Relaxed structures: Pmmn Cu3Al(100) on P42/mnm TaO2(101)

4 cells of Cu3Al(100) on 3 of TaO2(101), with [010] along [010]; the film is strained by −2.9% and −4.8% in the plane and +2.0% along its normal. The learned potential PET-MAD placed the film on the substrate, for up to three pairs of terminations. DFT then relaxed up to 6 Å on each side of the interface, with the rest of the substrate held and the rest of the film rigid, and the same atoms of each slab alone.

The interface (24 Al, 72 Cu, 60 O and 30 Ta atoms), relaxed in r2SCAN+rVV10:
186
Lattice="4.948 0 0 0 17.1354 0 0 0 38.4" pbc="T T F"
O 1.358 4.767 7.247
O 1.358 10.479 7.247
O 1.358 16.191 7.247
O 1.124 1.908 7.253
O 1.124 7.62 7.253
O 1.124 13.331 7.253
Ta 0.173 0.265 8.017
Ta 2.302 3.123 8.023
Ta 0.173 5.977 8.017
Ta 2.302 8.835 8.023
Ta 0.173 11.689 8.017
Ta 2.302 14.546 8.023
O 3.863 4.396 8.44
O 3.863 10.107 8.44
O 3.863 15.819 8.44
O 3.563 1.541 8.451
O 3.563 7.253 8.451
O 3.563 12.964 8.451
O 1.098 0.512 9.779
O 1.374 3.368 9.785
O 1.098 6.224 9.779
O 1.374 9.08 9.785
O 1.098 11.935 9.779
O 1.374 14.791 9.785
Ta 2.567 1.776 10.28
Ta 4.853 4.629 10.276
Ta 2.567 7.488 10.28
Ta 4.853 10.341 10.276
Ta 2.567 13.2 10.28
Ta 4.853 16.053 10.276
O 3.448 0.023 11.117
O 3.973 2.878 11.119
O 3.448 5.735 11.117
O 3.973 8.589 11.119
O 3.448 11.447 11.117
O 3.973 14.301 11.119
O 1.528 1.676 12.142
O 0.947 4.53 12.14
O 1.528 7.388 12.142
O 0.947 10.242 12.14
O 1.528 13.099 12.142
O 0.947 15.954 12.14
Ta 0 2.851 12.896
Ta 2.474 5.707 12.896
Ta 0 8.563 12.896
Ta 2.474 11.419 12.896
Ta 0 14.274 12.896
Ta 2.474 17.13 12.896
O 3.932 1.193 13.429
O 3.491 4.044 13.42
O 3.49 9.761 13.428
O 3.932 12.612 13.419
O 3.935 6.889 13.462
O 3.486 15.457 13.462
O 1.368 0.234 14.638
O 1.07 3.096 14.646
O 1.106 8.803 14.638
O 1.405 11.663 14.646
O 1.419 5.96 14.671
O 1.055 14.528 14.671
Ta 4.86 1.522 15.281
Ta 2.562 4.37 15.255
Ta 4.883 7.247 15.264
Ta 2.563 10.09 15.28
Ta 4.861 12.937 15.255
Ta 2.539 15.814 15.264
O 3.391 2.571 16.028
O 4.034 5.436 15.978
O 4.033 11.138 16.027
O 3.389 14.004 15.978
O 3.435 8.309 16.071
O 3.988 16.875 16.071
O 1.001 1.477 17.052
O 1.512 4.309 17.057
O 1.008 7.202 17.073
O 1.476 10.045 17.053
O 0.961 12.878 17.058
O 1.467 15.769 17.073
Ta 0.058 5.393 17.925
Ta 2.412 8.233 17.949
Ta 2.418 13.959 17.924
Ta 0.063 16.8 17.948
Ta 2.366 2.585 17.951
Ta 0.11 11.152 17.95
O 3.913 3.88 18.188
O 3.584 6.728 18.206
O 3.509 12.446 18.187
O 3.839 15.294 18.206
O 3.601 1.094 18.278
O 3.826 9.66 18.278
Al 3.66 1.188 20.179
Cu 4.915 3.396 20.215
Al 3.779 9.754 20.18
Cu 2.528 11.964 20.219
Cu 1.197 1.213 20.259
Cu 1.198 5.516 20.336
Cu 1.293 9.779 20.26
Cu 1.295 14.085 20.338
Cu 0.065 7.624 20.449
Cu 2.382 3.324 20.494
Cu 2.458 7.677 20.535
Cu 0.112 11.892 20.491
Cu 0.036 16.247 20.534
Cu 2.429 16.194 20.453
Al 3.655 5.517 20.57
Al 3.788 14.087 20.565
Cu 4.93 1.941 22.382
Cu 2.513 10.509 22.382
Cu 3.737 8.359 22.523
Cu 3.707 16.927 22.525
Cu 2.451 1.928 22.562
Cu 3.686 4.043 22.569
Al 1.202 4.085 22.573
Cu 2.434 6.234 22.591
Cu 4.934 6.221 22.62
Al 1.25 8.393 22.632
Cu 0.044 10.496 22.561
Cu 3.758 12.611 22.567
Al 1.292 12.652 22.572
Cu 0.061 14.802 22.59
Cu 2.51 14.789 22.619
Al 1.245 16.96 22.632
Al 3.731 1.214 24.637
Al 3.714 9.781 24.636
Cu 1.241 1.226 24.726
Cu 0.006 3.335 24.678
Cu 2.472 3.346 24.712
Cu 1.243 5.499 24.733
Al 3.712 5.484 24.692
Cu 0.013 7.642 24.71
Cu 2.485 7.632 24.72
Cu 1.255 9.794 24.726
Cu 0.024 11.913 24.712
Cu 2.49 11.902 24.677
Cu 1.253 14.067 24.732
Al 3.732 14.051 24.691
Cu 0.01 16.2 24.72
Cu 2.483 16.21 24.71
Cu 0.01 1.939 26.837
Cu 2.486 1.94 26.838
Al 1.247 4.074 26.837
Cu 3.721 4.075 26.839
Cu 0.01 6.223 26.837
Cu 2.486 6.224 26.838
Al 1.247 8.358 26.837
Cu 3.721 8.359 26.839
Cu 0.01 10.506 26.837
Cu 2.486 10.508 26.838
Al 1.247 12.642 26.837
Cu 3.721 12.643 26.839
Cu 0.01 14.79 26.837
Cu 2.486 14.792 26.838
Al 1.247 16.926 26.837
Cu 3.721 16.927 26.839
Cu 1.247 1.224 28.949
Cu 1.247 5.507 28.949
Cu 1.247 9.791 28.949
Cu 1.247 14.075 28.949
Al 3.719 1.234 28.955
Cu 0.018 3.369 28.951
Cu 2.476 3.37 28.952
Al 3.719 5.518 28.955
Cu 0.018 7.653 28.951
Cu 2.476 7.654 28.952
Al 3.719 9.802 28.955
Cu 0.018 11.937 28.951
Cu 2.476 11.938 28.952
Al 3.719 14.086 28.955
Cu 0.018 16.221 28.951
Cu 2.476 16.221 28.952
Cu 0.012 1.928 31.082
Cu 2.492 1.93 31.083
Cu 3.726 4.071 31.075
Cu 0.012 6.212 31.082
Cu 2.492 6.213 31.083
Cu 3.726 8.355 31.075
Cu 0.012 10.496 31.082
Cu 2.492 10.497 31.083
Cu 3.726 12.639 31.075
Cu 0.012 14.78 31.082
Cu 2.492 14.781 31.083
Cu 3.726 16.923 31.075
Al 1.252 4.075 31.194
Al 1.252 8.359 31.194
Al 1.252 12.643 31.194
Al 1.252 16.927 31.194

The strained slab of Pmmn Cu3Al(100) alone (24 Al and 72 Cu atoms), relaxed in r2SCAN+rVV10:
96
Lattice="4.948 0 0 0 17.1354 0 0 0 24" pbc="T T F"
Al 3.725 1.186 6.536
Al 3.725 5.469 6.536
Al 3.725 9.753 6.537
Al 3.725 14.037 6.536
Cu 1.251 1.194 6.686
Cu 0.015 3.334 6.678
Cu 2.486 3.334 6.678
Cu 1.251 5.478 6.685
Cu 0.015 7.618 6.679
Cu 2.486 7.618 6.679
Cu 1.251 9.761 6.686
Cu 0.015 11.902 6.678
Cu 2.486 11.902 6.679
Cu 1.251 14.045 6.686
Cu 0.015 16.186 6.678
Cu 2.487 16.186 6.679
Cu 0.002 1.91 8.794
Cu 2.499 1.91 8.794
Al 1.25 4.047 8.802
Cu 3.724 4.052 8.817
Cu 0.002 6.194 8.794
Cu 2.499 6.194 8.794
Al 1.25 8.331 8.802
Cu 3.724 8.336 8.818
Cu 0.002 10.478 8.794
Cu 2.498 10.478 8.794
Al 1.249 12.614 8.801
Cu 3.724 12.62 8.818
Cu 0.001 14.762 8.794
Cu 2.498 14.762 8.794
Al 1.25 16.898 8.802
Cu 3.724 16.904 8.818
Cu 1.25 1.21 10.917
Al 3.724 1.198 10.93
Cu 0.016 3.338 10.924
Cu 2.484 3.338 10.924
Cu 1.25 5.494 10.918
Al 3.724 5.482 10.93
Cu 0.015 7.622 10.924
Cu 2.484 7.622 10.924
Cu 1.249 9.778 10.918
Al 3.723 9.766 10.93
Cu 0.015 11.906 10.924
Cu 2.483 11.906 10.924
Al 3.724 14.05 10.93
Cu 1.25 14.062 10.917
Cu 0.016 16.189 10.924
Cu 2.484 16.19 10.924
Cu 0.012 1.914 13.06
Cu 2.489 1.915 13.061
Al 1.249 4.049 13.06
Cu 3.724 4.05 13.063
Cu 0.012 6.198 13.06
Cu 2.489 6.199 13.061
Al 1.249 8.333 13.06
Cu 3.724 8.334 13.063
Cu 0.012 10.481 13.06
Cu 2.489 10.483 13.061
Al 1.249 12.617 13.06
Cu 3.724 12.618 13.063
Cu 0.012 14.765 13.06
Cu 2.489 14.767 13.061
Al 1.249 16.901 13.06
Cu 3.724 16.902 13.063
Cu 1.249 1.199 15.172
Al 3.721 1.209 15.178
Cu 0.021 3.344 15.174
Cu 2.478 3.345 15.175
Cu 1.249 5.482 15.172
Al 3.721 5.493 15.178
Cu 0.021 7.628 15.174
Cu 2.478 7.629 15.175
Cu 1.249 9.766 15.172
Al 3.721 9.777 15.178
Cu 0.021 11.912 15.174
Cu 2.478 11.913 15.175
Cu 1.249 14.05 15.172
Al 3.721 14.061 15.178
Cu 0.021 16.196 15.174
Cu 2.478 16.197 15.175
Cu 0.014 1.903 17.305
Cu 2.494 1.905 17.306
Cu 3.728 4.046 17.298
Cu 0.014 6.187 17.305
Cu 2.494 6.189 17.306
Cu 3.728 8.33 17.298
Cu 0.014 10.471 17.305
Cu 2.494 10.472 17.306
Cu 3.728 12.614 17.298
Cu 0.014 14.755 17.305
Cu 2.494 14.756 17.306
Cu 3.728 16.898 17.298
Al 1.254 4.05 17.417
Al 1.254 8.334 17.417
Al 1.254 12.618 17.417
Al 1.254 16.902 17.417
